Relaxed structures: AgNbO3/NaTa0.25Sb0.75O3 on LSAT(001)

Each layer is strained to the substrate's lattice, and an alloy is one ordered cell. In a superlattice, the layers' middles were held while the interfaces relaxed.

A superlattice of the two layers (Ag11Na13Nb11O72Sb10Ta3), relaxed in r2SCAN:
120
Lattice="5.463 0 0 0 5.463 0 -0.0088 0.0395 46.8772" pbc="T T T"
Nb 0.006 0.005 0.022
Sb 2.73 2.732 0.015
O 4.34 3.842 0.245
O 3.844 1.116 0.25
O 0.293 0.06 1.997
Ag 5.428 2.623 1.989
O 2.414 2.809 1.98
Ag 2.752 5.371 1.997
O 3.856 1.129 3.785
O 4.352 3.857 3.788
Nb 2.705 2.621 3.974
Nb 0.04 5.352 3.979
O 1.085 1.645 4.181
O 1.66 4.378 4.182
Ag 2.772 0.022 5.975
O 2.969 2.67 5.956
Ag 5.427 2.752 5.973
O 5.225 5.406 5.969
O 1.093 1.636 7.781
O 1.638 4.367 7.781
Nb 2.732 2.731 7.954
Nb 0 5.463 7.954
O 3.825 1.096 8.126
O 4.37 3.827 8.126
O 0.233 0.058 9.942
Ag 0.003 2.679 9.942
O 2.498 2.789 9.942
Ag 2.728 5.41 9.942
O 3.825 1.096 11.758
O 4.37 3.827 11.758
Nb 2.732 2.732 11.93
Nb 0 5.463 11.93
O 1.093 1.636 12.103
O 1.638 4.367 12.103
Ag 2.735 0.053 13.919
O 2.965 2.674 13.919
Ag -0.003 2.784 13.919
O 5.23 5.405 13.919
O 1.074 1.651 15.713
O 1.653 4.38 15.725
Nb 2.702 2.628 15.904
Nb 0.024 5.36 15.911
O 3.837 1.114 16.09
O 4.349 3.846 16.101
O 0.263 0.083 17.887
Ag 0.001 2.655 17.891
O 2.458 2.783 17.9
Ag 2.725 5.402 17.894
O 4.378 3.82 19.638
O 3.802 1.073 19.701
Nb 5.42 0.106 19.876
Nb 2.746 2.851 19.875
O 1.15 1.567 20.123
O 1.616 4.336 20.11
Na 2.702 0.191 21.827
O 3.084 2.681 21.845
Ag 0.035 2.845 21.845
O 5.127 5.378 21.838
O 1.171 1.579 23.516
O 1.624 4.345 23.537
Sb 2.741 2.743 23.798
Ta 0.005 5.454 23.789
O 3.893 1.168 24.056
O 4.307 3.904 24.113
O 0.404 0.098 25.725
Na 5.43 2.558 25.724
O 2.272 2.842 25.722
Na 2.752 5.306 25.705
O 3.853 1.14 27.298
O 4.341 3.867 27.313
Sb 2.733 2.74 27.645
Sb -0.001 5.472 27.642
O 1.123 1.613 27.976
O 1.61 4.341 27.984
Na 2.706 0.185 29.573
O 3.197 2.627 29.564
Na 0.038 2.914 29.571
O 5.051 5.393 29.56
O 1.159 1.585 31.199
O 1.572 4.313 31.193
Sb 2.728 2.747 31.49
Ta -0.003 5.478 31.49
O 3.884 1.18 31.787
O 4.297 3.908 31.78
O 0.407 0.099 33.419
Na 5.418 2.58 33.41
O 2.261 2.867 33.416
Na 2.751 5.308 33.406
O 3.85 1.154 34.99
O 4.334 3.882 35.005
Sb 2.727 2.753 35.337
Sb -0.005 5.484 35.337
O 1.12 1.623 35.668
O 1.604 4.352 35.683
Na 2.702 0.198 37.267
O 3.193 2.638 37.257
Na 0.035 2.926 37.264
O 5.046 5.407 37.254
O 1.156 1.598 38.896
O 1.57 4.326 38.889
Sb 2.726 2.759 39.185
Ta -0.007 5.491 39.185
O 3.88 1.192 39.481
O 4.296 3.92 39.475
O 0.399 0.111 41.116
Na 5.416 2.594 41.11
O 2.262 2.881 41.113
Na 2.747 5.321 41.104
O 3.841 1.162 42.696
O 4.334 3.891 42.715
Sb 2.721 2.766 43.035
Sb -0.007 5.498 43.037
O 1.108 1.645 43.36
O 1.607 4.372 43.377
Na 2.711 0.204 44.973
O 3.169 2.649 44.959
Na 0.02 2.941 44.97
O 5.066 5.425 44.959
O 1.149 1.606 46.609
O 1.569 4.333 46.602
